Relaxed structures: Fm-3m Cu(100) on Pna21 ZnSiN2(100)

10 cells of Cu(100) on 2 of ZnSiN2(100), with [011] along [001]; the film is strained by −0.6% and −1.0% in the plane and +1.1% along its normal. The learned potential PET-MAD placed the film on the substrate, for up to three pairs of terminations. DFT then relaxed up to 6 Å on each side of the interface, with the rest of the substrate held and the rest of the film rigid, and the same atoms of each slab alone.

The interface (Cu70N56Si28Zn28), relaxed in r2SCAN+rVV10:
182
Lattice="5.0186 0 0 0 12.4886 0 0 0 43.2" pbc="T T F"
N 0.488 5.348 6.971
N 0.488 11.592 6.971
Zn 2.351 5.465 7.206
Zn 2.351 11.71 7.206
N 0.771 2.506 7.28
N 0.771 8.75 7.28
Si 2.385 2.41 7.53
Si 2.385 8.655 7.53
N 3.296 3.793 7.748
N 3.296 10.037 7.748
Zn 5.017 0.754 7.798
Si 0.037 3.984 7.823
Zn 5.017 6.998 7.798
Si 0.037 10.228 7.823
N 3.017 0.945 8.09
N 3.017 7.189 8.09
N 0.461 4.049 9.574
N 0.461 10.294 9.574
Si 2.495 0.766 9.791
Zn 2.489 3.928 9.774
Si 2.495 7.011 9.791
Zn 2.489 10.172 9.774
N 0.776 0.621 9.856
N 0.776 6.866 9.856
N 3.289 5.623 10.428
N 3.289 11.867 10.428
Si 0.016 5.458 10.502
Si 0.016 11.703 10.502
Zn 0.011 2.342 10.553
Zn 0.011 8.586 10.553
N 2.993 2.179 10.689
N 2.993 8.423 10.689
N 0.476 5.296 12.183
N 0.476 11.54 12.183
Zn 2.51 5.467 12.31
Zn 2.51 11.712 12.31
Si 2.506 2.341 12.367
Si 2.506 8.585 12.367
N 0.771 2.505 12.456
N 0.771 8.749 12.456
N 3.28 3.739 13.038
N 3.28 9.984 13.038
Si 5.015 3.903 13.127
Si 5.015 10.148 13.127
Zn 0 0.777 13.183
Zn 0 7.021 13.183
N 2.985 0.948 13.31
N 2.985 7.193 13.31
N 0.476 4.071 14.798
N 0.476 10.315 14.798
Zn 2.51 3.899 14.925
Zn 2.51 10.143 14.925
Si 2.506 0.781 14.981
Si 2.506 7.025 14.981
N 0.771 0.617 15.07
N 0.771 6.862 15.07
Si 5.015 5.463 15.741
N 3.28 5.627 15.652
Si 5.015 11.707 15.741
N 3.28 11.871 15.652
Zn 0 2.345 15.798
Zn 0 8.589 15.798
N 2.985 2.174 15.925
N 2.985 8.418 15.925
N 0.476 5.296 17.412
N 0.476 11.54 17.412
Zn 2.51 5.467 17.539
Zn 2.51 11.712 17.539
Si 2.506 2.341 17.596
Si 2.506 8.585 17.596
N 0.771 2.505 17.684
N 0.771 8.749 17.684
N 3.28 3.739 18.267
N 3.28 9.984 18.267
Zn 0 0.777 18.412
Si 5.015 3.903 18.355
Zn 0 7.021 18.412
Si 5.015 10.148 18.355
N 2.985 0.948 18.539
N 2.985 7.193 18.539
N 0.487 4.058 20.023
N 0.484 10.325 20.025
Si 2.52 0.793 20.223
Zn 2.519 3.903 20.158
Si 2.517 7.03 20.209
Zn 2.517 10.161 20.154
N 0.78 0.633 20.306
N 0.779 6.864 20.291
Si 0.003 5.458 20.939
N 3.292 5.623 20.868
N 3.29 11.881 20.899
Zn 0.011 2.352 21.035
Zn 0.003 8.595 20.993
Si 0.005 11.718 20.961
N 2.995 8.442 21.121
N 2.998 2.194 21.171
N 0.524 5.282 22.597
N 0.521 11.547 22.634
Zn 2.53 5.46 22.8
Si 2.549 8.562 22.819
Zn 2.536 11.712 22.833
Si 2.559 2.322 22.872
N 0.808 8.739 22.885
N 0.815 2.5 22.954
N 3.335 3.747 23.529
Zn 5.003 7.003 23.496
N 3.328 9.973 23.467
Zn 0.013 0.773 23.613
Si 0.045 3.932 23.597
N 3.045 7.155 23.649
Si 0.03 10.145 23.556
N 3.061 0.936 23.77
Cu 3.232 4.616 25.488
Cu 3.287 9.799 25.518
Cu 3.185 12.296 25.508
Cu 0.736 2.236 25.647
Cu 3.238 2.187 25.561
Cu 3.307 7.178 25.559
Cu 0.73 4.726 25.682
Cu 0.785 9.742 25.721
Cu 0.708 12.161 25.718
Cu 0.828 7.222 25.788
Cu 1.995 0.979 27.404
Cu 4.495 0.977 27.392
Cu 2.024 3.46 27.401
Cu 4.485 3.457 27.404
Cu 2.069 5.933 27.407
Cu 4.504 5.959 27.397
Cu 2.083 8.491 27.416
Cu 4.518 8.471 27.405
Cu 2.054 10.979 27.415
Cu 4.474 10.968 27.416
Cu 0.754 2.223 29.201
Cu 3.264 2.215 29.204
Cu 0.761 4.713 29.181
Cu 3.279 4.713 29.214
Cu 0.779 7.213 29.182
Cu 3.286 7.215 29.209
Cu 0.769 9.723 29.183
Cu 3.284 9.716 29.225
Cu 0.755 12.213 29.192
Cu 3.269 12.227 29.21
Cu 2.02 0.973 30.993
Cu 4.53 0.973 30.993
Cu 2.02 3.471 30.993
Cu 4.53 3.471 30.993
Cu 2.02 5.968 30.993
Cu 4.53 5.968 30.993
Cu 2.02 8.466 30.993
Cu 4.53 8.466 30.993
Cu 2.02 10.964 30.993
Cu 4.53 10.964 30.993
Cu 0.766 2.223 32.767
Cu 3.276 2.223 32.767
Cu 0.766 4.72 32.767
Cu 3.276 4.72 32.767
Cu 0.766 7.218 32.767
Cu 3.276 7.218 32.767
Cu 0.766 9.716 32.767
Cu 3.276 9.716 32.767
Cu 0.766 12.213 32.767
Cu 3.276 12.213 32.767
Cu 2.02 0.971 34.562
Cu 4.529 0.971 34.562
Cu 2.02 3.469 34.562
Cu 4.529 3.469 34.562
Cu 2.02 5.967 34.562
Cu 4.529 5.967 34.562
Cu 2.02 8.465 34.562
Cu 4.529 8.465 34.562
Cu 2.02 10.962 34.562
Cu 4.529 10.962 34.562
Cu 0.766 2.22 36.3
Cu 3.275 2.22 36.3
Cu 0.766 4.718 36.3
Cu 3.275 4.718 36.3
Cu 0.766 7.216 36.3
Cu 3.275 7.216 36.3
Cu 0.766 9.714 36.3
Cu 3.275 9.714 36.3
Cu 0.766 12.211 36.3
Cu 3.275 12.211 36.3

The strained slab of Fm-3m Cu(100) alone (Cu70), relaxed in r2SCAN+rVV10:
70
Lattice="5.0186 0 0 0 12.4886 0 0 0 24" pbc="T T F"
Cu 0.817 2.233 6.681
Cu 3.326 2.23 6.68
Cu 0.817 4.73 6.68
Cu 3.326 4.728 6.68
Cu 0.819 7.228 6.68
Cu 3.329 7.226 6.68
Cu 0.817 9.725 6.68
Cu 3.326 9.723 6.68
Cu 0.818 12.224 6.68
Cu 3.327 12.221 6.681
Cu 2.072 0.982 8.421
Cu 4.581 0.982 8.421
Cu 2.072 3.48 8.421
Cu 4.581 3.48 8.42
Cu 2.072 5.978 8.421
Cu 4.581 5.978 8.42
Cu 2.073 8.475 8.42
Cu 4.582 8.475 8.42
Cu 2.071 10.973 8.42
Cu 4.581 10.973 8.42
Cu 0.817 2.231 10.212
Cu 3.327 2.231 10.212
Cu 0.817 4.729 10.213
Cu 3.326 4.729 10.212
Cu 0.817 7.226 10.212
Cu 3.326 7.227 10.212
Cu 0.817 9.724 10.212
Cu 3.327 9.724 10.212
Cu 0.817 12.222 10.212
Cu 3.326 12.222 10.212
Cu 2.072 0.982 12.002
Cu 4.581 0.982 12.002
Cu 2.072 3.48 12.002
Cu 4.581 3.48 12.002
Cu 2.072 5.978 12.002
Cu 4.581 5.978 12.002
Cu 2.072 8.475 12.002
Cu 4.581 8.475 12.002
Cu 2.072 10.973 12.002
Cu 4.581 10.973 12.002
Cu 0.818 2.232 13.776
Cu 3.327 2.232 13.776
Cu 0.818 4.73 13.776
Cu 3.327 4.73 13.776
Cu 0.818 7.227 13.776
Cu 3.327 7.227 13.776
Cu 0.818 9.725 13.776
Cu 3.327 9.725 13.776
Cu 0.818 12.223 13.776
Cu 3.327 12.223 13.776
Cu 2.071 0.981 15.571
Cu 4.58 0.981 15.571
Cu 2.071 3.478 15.571
Cu 4.58 3.478 15.571
Cu 2.071 5.976 15.571
Cu 4.58 5.976 15.571
Cu 2.071 8.474 15.571
Cu 4.58 8.474 15.571
Cu 2.071 10.972 15.571
Cu 4.58 10.972 15.571
Cu 0.817 2.23 17.309
Cu 3.327 2.23 17.309
Cu 0.817 4.728 17.309
Cu 3.327 4.728 17.309
Cu 0.817 7.225 17.309
Cu 3.327 7.225 17.309
Cu 0.817 9.723 17.309
Cu 3.327 9.723 17.309
Cu 0.817 12.221 17.309
Cu 3.327 12.221 17.309
